Relaxed structures from a DFT study of an As vacancy near the interface of Al2O3 on cation-terminated In0.5Ga0.5As(001)

They can include metastable forms and reference structures, such as a clean host or a free molecule. Learned potentials proposed many of the starting structures, and made any amorphous part.

A periodic cell (Al58As47Ga28H2In28O98, charge -1), relaxed in r2SCAN:
261
Lattice="11.849 0 0 0 11.7451 0 0.4268 0.5867 31.418" pbc="T T T"
In 0.488 0.214 0.132
In 6.497 5.698 0.089
O 7.956 10.862 0.204
In 6.187 0.677 0.341
In 11.421 6.8 0.329
Ga 3.107 3.301 0.407
Ga 9.014 9.49 0.9
Ga 2.968 9.229 0.993
As 10.344 4.706 1.609
As 7.629 7.556 1.723
As 1.853 1.678 1.839
As 4.768 4.511 1.775
As 1.607 7.469 1.89
As 4.595 10.706 1.885
As 10.538 10.973 2.011
In 6.62 2.393 2.853
In 0.144 3.157 3.097
Ga 3.258 5.979 3.174
Ga 8.885 6.054 3.221
In 6.044 9.027 3.249
In 0.089 9.171 3.334
Ga 3.162 0.258 3.381
Ga 8.857 0.547 3.38
As 4.632 1.757 4.644
As 7.582 4.445 4.555
As 1.781 4.59 4.615
As 10.361 7.523 4.651
As 4.437 7.561 4.697
As 7.708 10.472 4.708
As 10.439 1.84 4.778
As 1.785 10.511 4.795
In 6.084 6.018 6.041
Ga 3.184 3.162 6.091
In 0.188 6.093 6.085
In 6.082 0.194 6.155
In 0.157 0.273 6.172
Ga 9.042 3.273 6.168
Ga 3.117 9.024 6.21
Ga 9.019 8.986 6.152
As 1.8 1.725 7.616
As 7.69 1.712 7.61
As 4.479 4.641 7.606
As 10.429 4.685 7.641
As 7.641 7.515 7.596
As 1.73 7.561 7.637
As 10.381 10.507 7.597
As 4.485 10.5 7.663
Ga 3.117 0.24 9.089
Ga 9.03 0.235 9.067
In 0.161 3.167 9.075
In 6.079 3.166 9.067
Ga 3.11 6.094 9.066
Ga 9.041 6.123 9.08
In 6.072 9.004 9.086
In 11.964 9.048 9.074
As 7.669 4.663 10.55
As 1.708 10.528 10.543
As 7.666 10.501 10.548
As 4.47 1.722 10.563
As 10.402 1.694 10.559
As 1.724 4.674 10.556
As 4.465 7.538 10.568
As 10.387 7.574 10.579
In 6.102 0.27 12.003
Ga 3.085 3.207 11.985
Ga 9.037 3.201 11.992
Ga 3.048 9.017 11.954
Ga 9.004 9.026 12.017
In 11.978 0.23 12.059
In 6.09 6.111 12.062
In 11.986 6.118 12.067
As 4.433 10.489 13.348
As 1.695 1.804 13.474
As 7.668 1.791 13.483
As 4.449 4.64 13.493
As 10.393 4.627 13.539
As 1.701 7.63 13.547
As 10.346 10.473 13.496
As 7.684 7.573 13.571
Ga 3.108 12.002 14.733
Ga 3.083 6.111 14.927
In 6.011 9.117 14.888
Ga 9.018 12.02 14.881
In 6.004 3.173 14.999
In 11.961 3.2 15.089
Ga 9.045 6.055 15.05
In 11.834 8.977 15.055
As 1.632 10.698 16.195
As 4.505 1.475 16.335
As 7.471 10.762 16.297
As 4.511 7.559 16.39
As 10.383 1.577 16.489
As 7.667 4.539 16.524
As 1.78 4.713 16.483
As 10.389 7.438 16.68
Ga 2.909 9.055 17.412
Ga 8.76 9.113 17.493
Ga 3.072 2.921 17.624
In 6.434 6.438 17.793
In 0.446 0.49 17.995
Ga 8.894 2.825 17.988
O 1.528 8.013 18.157
In 6.087 0.403 18.267
In 0.494 6.195 18.292
O 7.387 8.163 18.398
O 1.623 2.137 18.59
O 7.852 1.513 18.915
O 4.334 3.358 18.945
H 9.669 3.688 19.02
O 2.811 10.041 19.088
O 8.746 10.178 19.116
O 3.358 6.047 19.519
O 4.338 0.723 19.601
Al 1.351 9.005 19.585
O 5.724 10.262 19.669
O 0.717 4.639 19.767
Al 4.572 4.867 19.789
O 6.069 5.85 19.797
Al 7.221 9.312 19.754
O 11.498 9.352 19.834
O 11.678 11.774 19.931
Al 1.155 2.973 20.072
Al 10.193 10.657 20.112
Al 4.04 10.81 20.14
O 11.795 6.982 20.475
Al 4.38 2.275 20.565
Al 8.031 1.504 20.73
O 11.478 2.517 20.846
O 6.284 2.24 20.886
Al 3.094 6.842 21.003
O 2.267 8.352 20.953
O 9.595 0.512 21.088
O 2.607 2.959 21.086
Al 0.459 5.534 21.248
O 7.198 8.235 21.2
Al 11.008 8.359 21.339
O 4.755 4.057 21.382
Al 6.205 6.737 21.363
O 9.594 9.569 21.414
O 8.581 3.122 21.498
Al 11.451 0.837 21.591
O 3.189 10.657 21.799
Al 6.721 3.724 21.902
O 7.364 11.956 21.894
Al 10.306 3.302 21.963
O 2.124 5.687 21.998
O 4.554 6.947 21.987
O 4.312 1.237 22.165
O 10.957 4.937 22.236
O 1.251 0.962 22.383
Al 3.081 4.103 22.44
O 6.931 5.47 22.372
O 9.893 7.412 22.47
Al 8.497 8.578 22.502
O 0.336 9.062 22.53
Al 2.154 9.284 22.472
Al 5.999 1.121 22.576
Al 9.005 11.507 22.785
Al 2.878 12.152 22.808
O 10.888 11.458 22.993
O 11.014 2.398 23.31
O 6.527 2.726 23.344
Al 10.257 6.045 23.493
O 1.609 3.773 23.597
O 2.897 8.139 23.626
O 4.157 4.769 23.726
O 8.555 9.991 23.67
Al 1.022 2.091 23.794
Al 3.822 6.592 23.802
O 7.623 7.708 23.844
Al 11.792 10.236 23.824
O 8.876 1.179 23.92
Al 7.239 6.018 24.074
O 1.773 10.35 24.075
O 6.193 0.483 24.324
O 8.932 5.202 24.267
O 2.793 1.316 24.354
O 11.718 6.383 24.46
Al 7.37 1.79 24.551
Al 1.162 5.139 24.694
O 5.295 6.86 24.726
Al 10.305 1.741 24.942
Al 2.378 8.99 25.095
Al 8.172 8.968 25.109
O 12.092 1.474 25.248
O 2.593 6.02 25.209
O 10.987 9.579 25.243
Al 5.027 4.618 25.275
O 6.773 4.8 25.272
O 6.348 9.562 25.375
O 9.45 7.596 25.611
Al 11.362 7.782 25.74
Al 8.535 4.174 25.756
Al 6.08 11.252 25.789
Al 3.681 1.441 25.884
O 10.26 3.426 25.874
Al 5.38 8.194 25.901
O 7.867 2.53 26
O 4.543 3.037 26.03
O 1.209 8.346 26.217
O 3.701 8.773 26.223
O 9.748 0.533 26.272
O 1.064 4.34 26.283
O 4.561 11.769 26.471
O 8.562 9.747 26.707
Al 10.258 10.543 26.716
Al 0.704 1.046 26.854
Al 2.593 5.246 26.942
O 4.474 5.379 26.892
O 2.385 1.418 27.141
O 11.092 6.542 27.104
Al 9.321 6.694 27.122
O 6.522 7.524 27.12
O 12.078 11.171 27.083
O 6.949 12.047 27.146
Al 11.494 3.7 27.156
O 8.617 5.105 27.296
Al 8.441 1.303 27.381
Al 2.58 8.149 27.614
Al 4.725 3.636 27.817
O 11.552 2.083 27.894
O 1.874 6.53 27.971
Al 7.594 8.936 28.072
Al 5.539 6.366 28.156
O 10.78 9.471 28.228
O 2.969 3.993 28.269
O 4.803 1.994 28.445
O 4.136 7.597 28.426
O 5.976 9.796 28.45
Al 5.506 11.917 28.362
O 8.528 2.692 28.5
O 6.118 4.625 28.536
Al 12.081 6.258 28.509
O 8.811 7.558 28.506
Al 12.188 10.404 28.642
Al 7.87 4.248 28.733
O 1.895 9.479 28.749
Al 3.134 1.488 28.774
O 12.026 4.497 28.76
O 9.291 12.096 28.811
O 3.78 11.617 29.105
Al 10.669 1.354 29.3
Al 5.172 8.59 29.467
Al 9.931 8.557 29.514
Al 1.712 3.828 29.569
O 8.383 9.613 29.569
O 11.337 7.191 29.74
O 6.173 7.148 29.759
O 11.854 11.768 29.75
O 6.56 12.083 29.813
O 1.911 2.084 29.869
Al 2.966 10.331 29.885
Al 8.132 11.297 29.898
O 8.36 4.814 30.389
O 10.634 2.464 30.673
O 4.133 9.271 30.673
H 4.441 3.035 30.85
O 2.117 4.728 30.978
Ga 9.84 3.991 31.175
O 10.485 8.992 31.184
O 2.151 10.808 31.346

A periodic cell (Al58As47Ga28H2In28O98, net moment 1 μB), relaxed in r2SCAN:
261
Lattice="11.849 0 0 0 11.7451 0 0.4268 0.5867 31.418" pbc="T T T"
In 0.525 0.239 0.082
In 6.538 5.704 0.052
O 7.944 10.836 0.224
In 11.431 6.787 0.309
Ga 3.086 3.277 0.389
In 6.204 0.501 0.475
Ga 9.005 9.441 0.899
Ga 2.959 9.217 0.968
As 10.346 4.712 1.596
As 4.694 4.608 1.697
As 7.622 7.532 1.728
As 1.837 1.674 1.841
As 1.623 7.446 1.866
As 4.555 10.673 1.953
As 10.609 10.876 1.956
In 6.314 2.639 2.777
In 0.137 3.172 3.078
Ga 3.223 5.997 3.209
Ga 8.891 6.033 3.219
In 6.036 8.979 3.259
In 0.115 9.099 3.341
Ga 3.111 0.264 3.412
Ga 9.083 0.306 3.457
As 7.568 4.425 4.538
As 1.757 4.587 4.625
As 4.576 1.759 4.67
As 10.343 7.505 4.659
As 4.422 7.553 4.719
As 7.676 10.452 4.718
As 10.435 1.848 4.767
As 1.757 10.493 4.806
Ga 3.141 3.161 6.121
In 6.067 5.992 6.053
In 0.165 6.083 6.108
In 6.066 0.214 6.16
In 0.138 0.259 6.193
Ga 8.997 3.235 6.175
Ga 3.1 9.024 6.232
Ga 9.013 8.969 6.171
As 1.769 1.718 7.631
As 7.668 1.7 7.627
As 4.458 4.629 7.615
As 10.396 4.659 7.628
As 7.62 7.501 7.594
As 1.713 7.554 7.643
As 10.363 10.494 7.606
As 4.477 10.501 7.659
Ga 3.102 0.233 9.099
Ga 9.015 0.22 9.086
In 0.13 3.161 9.092
In 6.057 3.163 9.088
Ga 3.094 6.09 9.079
Ga 9.024 6.108 9.082
In 6.055 8.997 9.093
In 11.951 9.038 9.091
As 1.695 10.522 10.545
As 4.452 1.712 10.568
As 10.382 1.683 10.568
As 1.704 4.669 10.556
As 7.654 4.657 10.553
As 4.45 7.532 10.569
As 10.37 7.558 10.576
As 7.649 10.489 10.551
In 6.088 0.262 12.013
Ga 3.068 3.203 11.99
Ga 9.021 3.195 12.002
Ga 3.036 9.011 11.961
Ga 8.991 9.014 12.021
In 6.078 6.108 12.071
In 11.973 6.113 12.077
In 11.967 11.968 12.069
As 4.421 10.482 13.35
As 1.683 1.801 13.476
As 7.655 1.785 13.484
As 4.437 4.634 13.49
As 10.381 4.62 13.54
As 1.69 7.626 13.547
As 10.335 10.463 13.493
As 7.673 7.568 13.573
Ga 3.099 12 14.735
Ga 3.075 6.108 14.928
In 6.004 9.116 14.893
Ga 9.011 12.014 14.88
In 5.992 3.17 15.003
In 11.952 3.198 15.096
Ga 9.037 6.051 15.054
In 11.825 8.974 15.061
As 1.626 10.695 16.193
As 4.5 1.468 16.334
As 7.466 10.76 16.297
As 4.506 7.554 16.387
As 10.378 1.569 16.486
As 7.66 4.535 16.522
As 1.776 4.71 16.481
As 10.384 7.432 16.68
Ga 2.908 9.055 17.408
Ga 8.76 9.113 17.492
Ga 3.074 2.92 17.623
In 6.434 6.439 17.791
In 0.447 0.489 17.996
Ga 8.891 2.82 17.987
O 1.526 8.013 18.151
In 6.087 0.402 18.27
In 0.494 6.196 18.291
O 7.384 8.165 18.394
O 1.624 2.136 18.587
O 7.851 1.511 18.915
O 4.338 3.358 18.941
H 9.669 3.688 19.011
O 2.812 10.041 19.082
O 8.748 10.178 19.113
O 3.365 6.049 19.512
O 4.339 0.725 19.599
Al 1.351 9.004 19.58
O 5.727 10.267 19.665
O 0.725 4.641 19.763
Al 4.577 4.867 19.783
O 6.074 5.85 19.793
Al 7.222 9.314 19.75
O 11.498 9.354 19.828
O 11.678 11.775 19.93
Al 1.16 2.975 20.069
Al 10.194 10.66 20.109
Al 4.04 10.811 20.136
O 11.8 6.986 20.47
Al 4.384 2.276 20.564
Al 8.032 1.507 20.731
O 11.483 2.519 20.841
O 6.288 2.241 20.887
O 2.271 8.353 20.947
Al 3.102 6.845 20.995
O 9.597 0.516 21.089
O 2.612 2.96 21.082
Al 0.468 5.538 21.243
O 7.202 8.24 21.198
Al 11.011 8.363 21.334
O 4.761 4.061 21.377
Al 6.21 6.741 21.356
O 9.599 9.575 21.413
O 8.584 3.126 21.495
Al 11.454 0.841 21.587
O 3.193 10.659 21.793
Al 6.725 3.729 21.897
O 7.368 11.963 21.904
Al 10.311 3.306 21.955
O 2.133 5.691 21.995
O 4.56 6.952 21.983
O 4.318 1.239 22.167
O 10.967 4.939 22.23
O 1.256 0.964 22.38
Al 3.089 4.107 22.433
O 6.938 5.475 22.367
O 9.896 7.417 22.467
Al 8.501 8.585 22.499
O 0.341 9.068 22.524
Al 2.159 9.286 22.464
Al 6.003 1.128 22.582
Al 9.009 11.516 22.786
Al 2.882 12.152 22.805
O 10.891 11.469 22.997
O 11.02 2.405 23.305
O 6.532 2.737 23.345
Al 10.268 6.048 23.482
O 1.618 3.777 23.594
O 2.902 8.143 23.622
O 4.165 4.776 23.72
O 8.562 9.999 23.67
Al 1.029 2.097 23.785
Al 3.83 6.598 23.79
O 7.624 7.718 23.845
Al 11.8 10.243 23.815
O 8.88 1.189 23.928
Al 7.255 6.023 24.064
O 1.779 10.356 24.07
O 6.199 0.499 24.342
O 8.944 5.21 24.264
O 2.801 1.317 24.352
O 11.726 6.39 24.453
Al 7.375 1.806 24.554
Al 1.17 5.144 24.686
O 5.296 6.862 24.728
Al 10.316 1.746 24.933
Al 2.386 8.997 25.088
Al 8.179 8.978 25.106
O 12.101 1.487 25.245
O 2.603 6.022 25.207
O 10.999 9.587 25.239
Al 5.037 4.636 25.265
O 6.785 4.811 25.269
O 6.358 9.578 25.384
O 9.456 7.61 25.607
Al 8.542 4.182 25.748
Al 11.371 7.788 25.727
Al 6.094 11.267 25.808
Al 3.696 1.449 25.873
O 10.261 3.428 25.869
Al 5.388 8.204 25.89
O 7.864 2.541 26.014
O 4.554 3.05 26.026
O 1.218 8.351 26.214
O 3.709 8.783 26.218
O 9.76 0.543 26.279
O 1.068 4.349 26.279
O 4.579 11.791 26.492
O 8.573 9.759 26.707
Al 10.272 10.549 26.703
Al 0.72 1.056 26.844
Al 2.602 5.25 26.93
O 4.486 5.386 26.895
O 2.4 1.429 27.136
Al 11.497 3.705 27.142
O 11.098 6.553 27.093
Al 9.328 6.705 27.112
O 6.527 7.543 27.122
O 12.092 11.181 27.074
O 6.965 12.058 27.181
O 8.628 5.115 27.29
Al 8.459 1.317 27.38
Al 2.589 8.154 27.602
Al 4.74 3.649 27.805
O 11.571 2.092 27.892
O 1.888 6.533 27.968
Al 5.548 6.374 28.144
Al 7.605 8.949 28.067
O 10.793 9.483 28.226
O 2.977 3.994 28.262
O 4.145 7.609 28.425
Al 5.523 11.947 28.384
O 4.823 2.016 28.457
O 8.585 2.708 28.505
O 6.136 4.632 28.533
Al 12.092 6.263 28.489
O 8.818 7.564 28.503
O 5.997 9.817 28.473
Al 12.202 10.415 28.629
Al 7.888 4.253 28.718
O 1.91 9.491 28.74
Al 3.152 1.507 28.76
O 12.024 4.504 28.753
O 9.294 12.106 28.825
O 3.798 11.641 29.117
Al 10.672 1.37 29.287
Al 1.709 3.834 29.545
Al 5.184 8.598 29.462
Al 9.944 8.559 29.5
O 8.398 9.62 29.575
O 11.355 7.196 29.726
O 11.862 11.778 29.742
O 6.181 7.152 29.756
O 1.93 2.094 29.864
Al 2.982 10.342 29.869
Al 8.137 11.303 29.896
O 6.567 12.111 29.866
O 8.364 4.808 30.391
O 10.658 2.459 30.684
O 4.146 9.283 30.67
H 4.481 3.008 30.896
O 2.109 4.715 30.97
Ga 9.858 3.989 31.162
O 10.48 8.965 31.183
O 2.161 10.811 31.332

A periodic cell (Al58As47Ga28H2In28O98, net moment 1 μB), relaxed in r2SCAN:
261
Lattice="11.849 0 0 0 11.7451 0 0.4268 0.5867 31.418" pbc="T T T"
In 0.6 0.158 0.076
Ga 2.726 3.326 0.218
In 11.376 6.63 0.29
O 7.933 10.803 0.26
In 6.28 0.487 0.582
Ga 2.969 9.164 0.885
Ga 8.931 9.332 0.89
As 4.437 4.709 1.482
As 10.23 4.649 1.605
As 1.613 7.391 1.775
As 7.557 7.46 1.755
As 1.788 1.653 1.851
As 4.522 10.652 1.931
As 10.633 10.716 1.897
In 5.901 2.791 2.636
In 0.071 3.187 3.031
Ga 3.14 6.001 3.188
Ga 8.877 5.964 3.218
In 5.969 8.929 3.225
In 0.137 8.961 3.308
Ga 3.063 0.211 3.397
Ga 9.392 11.681 3.661
As 7.47 4.338 4.45
As 1.705 4.559 4.612
As 4.502 1.721 4.667
As 10.408 1.808 4.747
As 4.377 7.514 4.715
As 10.301 7.46 4.663
As 7.626 10.39 4.716
As 1.706 10.436 4.785
In 6.021 5.924 6.012
In 6.043 0.207 6.146
Ga 3.082 3.142 6.114
Ga 8.892 3.157 6.132
In 0.119 6.04 6.108
In 0.118 0.21 6.201
Ga 8.989 8.918 6.183
Ga 3.061 8.987 6.223
As 1.728 1.69 7.625
As 7.621 1.66 7.642
As 4.415 4.597 7.607
As 10.324 4.595 7.579
As 7.571 7.445 7.564
As 1.673 7.519 7.636
As 4.447 10.476 7.628
As 10.33 10.457 7.611
Ga 3.074 0.203 9.086
Ga 8.987 0.182 9.093
In 6.012 3.143 9.092
In 11.922 3.133 9.075
Ga 3.058 6.064 9.073
Ga 8.986 6.064 9.056
In 6.021 8.963 9.069
In 11.923 9.002 9.094
As 1.663 4.638 10.536
As 7.623 4.631 10.545
As 1.669 10.496 10.535
As 7.614 10.45 10.54
As 4.417 1.681 10.562
As 10.349 1.653 10.566
As 4.421 7.507 10.558
As 10.335 7.515 10.557
In 6.062 0.235 12.007
Ga 3.032 3.18 11.98
Ga 8.995 3.175 12
Ga 3.015 8.991 11.956
Ga 8.967 8.981 12.011
In 6.054 6.09 12.067
In 11.947 6.088 12.072
In 11.948 11.947 12.067
As 4.397 10.463 13.348
As 1.658 1.783 13.473
As 7.63 1.764 13.474
As 4.411 4.611 13.476
As 10.359 4.598 13.538
As 1.667 7.607 13.536
As 10.314 10.437 13.48
As 7.653 7.547 13.567
Ga 3.083 11.989 14.736
Ga 3.059 6.093 14.922
In 5.994 9.108 14.89
Ga 8.997 11.998 14.872
In 5.973 3.157 14.999
In 11.937 3.187 15.102
Ga 9.023 6.036 15.055
In 11.813 8.963 15.059
As 1.61 10.688 16.193
As 4.49 1.453 16.335
As 7.456 10.753 16.292
As 4.499 7.541 16.376
As 10.367 1.551 16.482
As 7.642 4.524 16.517
As 1.767 4.699 16.48
As 10.377 7.42 16.676
Ga 2.911 9.053 17.4
Ga 8.762 9.114 17.487
Ga 3.076 2.914 17.63
In 6.431 6.441 17.79
In 0.444 0.488 18.007
Ga 8.883 2.808 17.986
O 1.529 8.015 18.142
In 6.088 0.401 18.281
In 0.503 6.198 18.296
O 7.383 8.169 18.386
O 1.623 2.137 18.587
O 7.848 1.506 18.922
O 4.343 3.356 18.938
H 9.67 3.685 18.995
O 2.827 10.041 19.071
O 8.756 10.184 19.101
O 3.374 6.05 19.501
O 4.345 0.73 19.602
Al 1.361 9.006 19.573
Al 7.234 9.317 19.747
O 5.74 10.276 19.658
O 0.735 4.647 19.761
Al 4.584 4.866 19.781
O 6.08 5.853 19.788
O 11.513 9.369 19.817
O 11.674 11.793 19.939
Al 1.168 2.979 20.073
Al 10.199 10.672 20.111
Al 4.049 10.814 20.135
O 11.81 6.993 20.46
Al 4.397 2.275 20.58
Al 8.026 1.514 20.746
O 11.485 2.533 20.833
O 6.294 2.251 20.893
O 2.28 8.353 20.937
Al 3.114 6.846 20.987
O 9.59 0.525 21.097
O 2.62 2.963 21.087
Al 0.478 5.547 21.242
O 7.215 8.245 21.191
Al 11.025 8.375 21.326
O 4.767 4.063 21.374
Al 6.217 6.749 21.352
O 9.609 9.572 21.395
O 8.59 3.136 21.498
Al 11.453 0.866 21.607
O 3.206 10.658 21.784
Al 6.732 3.735 21.906
O 7.367 11.977 21.933
Al 10.317 3.321 21.954
O 2.141 5.696 21.982
O 4.569 6.968 21.972
O 4.329 1.231 22.18
O 10.978 4.95 22.229
O 1.269 0.968 22.384
Al 3.092 4.119 22.435
O 6.948 5.486 22.361
O 9.918 7.431 22.466
Al 8.519 8.598 22.495
O 0.356 9.09 22.513
Al 2.174 9.287 22.453
Al 6.006 1.13 22.632
Al 9.009 11.545 22.805
Al 2.89 12.139 22.825
O 10.892 11.483 23
O 11.029 2.392 23.284
O 6.546 2.745 23.357
Al 10.296 6.068 23.485
O 1.63 3.791 23.607
O 2.902 8.145 23.62
O 4.181 4.796 23.698
O 8.587 10.015 23.662
Al 1.051 2.107 23.785
Al 3.83 6.606 23.804
O 7.633 7.747 23.838
Al 11.827 10.27 23.803
O 8.878 1.205 23.962
Al 7.271 6.053 24.053
O 1.813 10.38 24.051
O 8.962 5.237 24.251
O 6.209 0.519 24.402
O 2.822 1.32 24.364
O 11.761 6.406 24.448
Al 7.373 1.834 24.598
Al 1.199 5.156 24.723
O 5.319 6.883 24.704
Al 10.329 1.75 24.935
Al 2.42 9.025 25.083
Al 8.198 9.009 25.101
O 12.111 1.492 25.235
Al 5.057 4.664 25.239
O 2.64 6.003 25.235
O 11.043 9.623 25.236
O 6.808 4.84 25.253
O 6.388 9.62 25.394
O 9.486 7.65 25.574
Al 8.552 4.215 25.731
Al 11.412 7.824 25.708
O 10.261 3.429 25.827
Al 3.736 1.486 25.883
Al 5.426 8.228 25.866
Al 6.124 11.296 25.896
O 4.651 3.059 25.971
O 7.867 2.581 26.052
O 1.26 8.371 26.209
O 3.75 8.799 26.198
O 9.773 0.577 26.324
O 1.062 4.352 26.309
O 4.61 11.844 26.558
O 8.607 9.794 26.699
Al 10.308 10.577 26.697
Al 0.793 1.086 26.825
O 4.532 5.411 26.877
Al 2.635 5.154 27.015
O 2.439 1.519 27.125
Al 11.461 3.709 27.113
O 11.138 6.636 27.072
Al 9.37 6.755 27.085
O 6.572 7.571 27.09
O 12.133 11.219 27.064
O 8.691 5.158 27.256
O 6.989 12.114 27.268
Al 8.48 1.38 27.426
Al 2.63 8.138 27.583
Al 4.862 3.713 27.742
O 11.61 2.099 27.874
O 1.931 6.504 27.977
Al 5.592 6.411 28.11
Al 7.641 8.983 28.063
O 3.114 3.855 28.211
O 10.831 9.521 28.216
O 4.182 7.618 28.404
Al 5.482 12.147 28.438
O 4.944 2.138 28.473
O 8.644 2.783 28.54
O 6.219 4.71 28.492
Al 12.12 6.271 28.459
O 8.853 7.599 28.487
O 6.049 9.832 28.469
Al 0.426 10.412 28.592
Al 7.956 4.343 28.708
O 11.787 4.549 28.7
O 2.012 9.554 28.683
Al 3.131 1.973 28.757
O 9.298 12.187 28.912
O 3.753 11.934 29.182
Al 10.762 1.337 29.265
Al 5.212 8.628 29.424
Al 9.988 8.579 29.484
O 8.445 9.662 29.567
O 6.21 7.195 29.733
O 11.442 7.266 29.685
Al 3.058 10.5 29.788
O 11.877 11.73 29.752
O 1.768 2.144 29.903
Al 8.117 11.328 29.911
Al 0.697 3.562 30.006
O 6.561 12.177 29.954
O 8.328 4.888 30.395
O 10.996 2.652 30.52
O 4.197 9.392 30.595
H 4.163 3.196 30.684
O 1.544 4.646 31.081
O 10.426 8.869 31.212
O 2.174 10.765 31.286
Ga 9.466 3.648 31.361
In 6.963 6.277 31.411
